Relaxed structures from a DFT study of a vacancy of In in InGaZnO4 (P2/m); Ga and Zn ordered in rows, on the In site with 6 O at a mean 2.19 Å

They can include metastable forms, forms that only their symmetry keeps from distorting, and reference structures, such as a clean host or a free molecule. Many lattices were held, and may come from another functional. Learned potentials proposed many of the starting structures, and made any amorphous part.

A supercell with the defect (24 Ga, 23 In, 96 O and 24 Zn atoms, charge -2, net moment 1 μB), relaxed in HSE06:
167
Lattice="-6.6269 -7.6318 8.5523 -6.6422 7.5823 -8.6074 -3.3892 -9.5682 -8.6349" pbc="T T T"
O -9.975 -1.936 -14.916
Ga -8.36 -2.923 -14.735
O -13.353 -5.817 -12.822
O -6.71 -5.786 -12.796
O -8.366 -2.93 -12.789
O -10.015 -0.062 -12.788
O -9.996 -5.785 -12.666
O -11.649 -2.943 -12.689
O -8.316 2.832 -12.657
In -11.684 -4.874 -11.696
In -8.364 -4.844 -11.669
In -10.013 -1.977 -11.691
In -6.691 -1.966 -11.674
In -8.342 0.906 -11.665
O -11.715 -6.748 -10.661
O -6.718 -3.882 -10.671
O -8.369 -1.024 -10.682
O -8.348 -6.718 -10.555
O -10.021 -3.872 -10.56
Ga -13.376 -9.617 -8.66
Zn -11.68 -6.74 -8.702
Zn -5.042 -6.726 -8.69
Zn -6.685 -3.876 -8.676
Zn -8.309 -0.994 -8.699
Ga -8.382 -6.749 -8.635
Ga -10.023 -3.89 -8.634
Ga -5.019 -1.005 -8.603
Ga -6.674 1.857 -8.596
O -13.392 -7.717 -8.37
O -6.764 -7.715 -8.408
O -8.422 -4.863 -8.427
O -10.049 -1.993 -8.423
O -6.723 3.745 -8.421
O -9.982 -7.645 -8.261
O -11.624 -4.796 -8.305
O -4.963 -4.792 -8.325
O -6.622 -1.931 -8.331
O -8.276 0.934 -8.334
O -13.392 -9.624 -6.452
O -15.04 -6.755 -6.456
O -10.034 -3.878 -6.468
O -11.679 -1.04 -6.477
O -5.021 -1.001 -6.519
O -6.673 1.847 -6.51
O -6.736 -9.598 -6.429
O -8.38 -6.744 -6.447
O -3.415 -3.859 -6.437
O -6.62 -3.845 -6.421
O -8.228 -0.947 -6.366
O -9.935 1.884 -6.412
O -8.343 4.672 -6.421
O -9.957 -9.553 -6.338
O -11.601 -6.674 -6.319
O -4.969 -6.668 -6.344
O -13.245 -3.832 -6.335
O -4.94 4.756 -6.277
Ga -8.341 -10.528 -6.175
Ga -9.986 -7.667 -6.17
Zn -9.928 -1.923 -6.216
Zn -11.678 -10.548 -6.12
Zn -5.044 -10.534 -6.071
Zn -13.326 -7.681 -6.107
Zn -6.682 -7.664 -6.072
Ga -3.359 -7.636 -6.122
Ga -11.628 -4.799 -6.135
Zn -8.33 -4.81 -6.069
Ga -5.01 -4.787 -6.118
Ga -6.617 -1.942 -6.127
Ga -8.285 0.941 -6.113
Zn -4.983 0.922 -6.061
Zn -3.353 -1.926 -6.021
Zn -6.645 3.753 -6.001
O -6.438 -2.054 -4.298
O -8.296 1.154 -4.284
O -8.347 -10.539 -4.222
O -9.992 -7.676 -4.221
O -11.622 -4.79 -4.193
O -5.016 -4.805 -4.193
O -10.118 -2.026 -4.21
O -13.266 -1.946 -4.196
O -10.001 -13.391 -4.12
O -11.647 -10.534 -4.116
O -13.297 -7.668 -4.11
O -6.646 -7.653 -4.085
O -8.321 -4.8 -4.1
O -3.314 -1.905 -4.05
O -11.619 0.903 -4.089
O -4.938 0.953 -4.108
In -11.673 -12.455 -3.125
In -8.343 -12.458 -3.119
In -9.995 -9.586 -3.118
In -6.682 -9.578 -3.107
In -11.645 -6.729 -3.108
In -8.318 -6.706 -3.096
In -5.023 -6.678 -3.064
In -13.291 -3.856 -3.093
In -6.714 -3.751 -3.079
In -3.371 -3.819 -3.058
In -5.076 -0.979 -3.08
In -9.904 1.769 -3.068
In -6.68 1.8 -3.071
In -9.942 -3.88 -2.985
In -11.635 -0.957 -2.977
In -1.693 -0.961 -3.044
In -3.343 1.871 -3.039
O -11.701 -14.37 -2.121
O -6.71 -11.488 -2.095
O -8.348 -8.636 -2.106
O -10.007 -5.827 -2.076
O -3.37 -5.744 -2.06
O -11.641 -2.911 -2.072
O -8.355 -14.335 -1.982
O -9.993 -11.495 -2.002
O -11.647 -8.641 -2.001
O -5.017 -8.612 -1.966
O -13.293 -5.766 -1.998
O -6.665 -5.743 -1.966
O -5.016 -2.908 -2.038
O -6.452 0.077 -1.976
O -8.346 -3.103 -1.885
O -1.675 -2.864 -1.931
O -10.17 0.04 -1.869
O -3.306 -0.019 -1.922
Ga -8.355 -14.345 -0.058
Ga -10.005 -11.494 -0.06
Zn -6.681 -11.472 -0.116
Zn -8.322 -8.62 -0.121
Zn -9.968 -5.762 -0.09
Zn -3.347 -5.728 -0.064
Zn -11.636 -2.908 -0.074
Zn -4.997 -2.877 -0.076
Zn -6.663 -0.038 -0.109
Ga -5.034 -8.606 -0.035
Ga -6.675 -5.747 -0.035
Ga -8.334 -2.907 -0.039
Ga -1.69 -2.875 0.01
Ga -3.348 -0.028 -0.004
Zn -0.015 -0.001 -0.025
O -10.027 -9.618 0.124
O -11.686 -6.75 0.114
O -8.392 -12.461 0.173
O -5.071 -6.733 0.161
O -6.701 -3.876 0.246
O -8.38 -1.027 0.233
O -1.732 -0.998 0.245
O -9.953 -15.264 0.271
O -6.62 -9.54 0.28
O -8.26 -6.689 0.279
O -9.945 -3.829 0.331
O -3.284 -3.785 0.306
O -11.594 -0.983 0.349
O -4.927 -0.953 0.372
O -6.687 -5.785 2.15
O -9.885 -5.727 2.228
O -8.346 -2.922 2.172
O -8.245 -8.581 2.25
O -4.91 -2.849 2.294
Ga -9.942 -3.842 2.449
Zn -8.333 -12.404 2.517
Ga -6.631 -9.537 2.472
Ga -8.282 -6.697 2.455
Zn -4.984 -6.687 2.55
Zn -6.636 -3.839 2.519
Ga -3.306 -3.827 2.49
O -8.295 -6.693 4.388
In -6.627 -5.73 5.522
O -6.712 -7.633 6.549
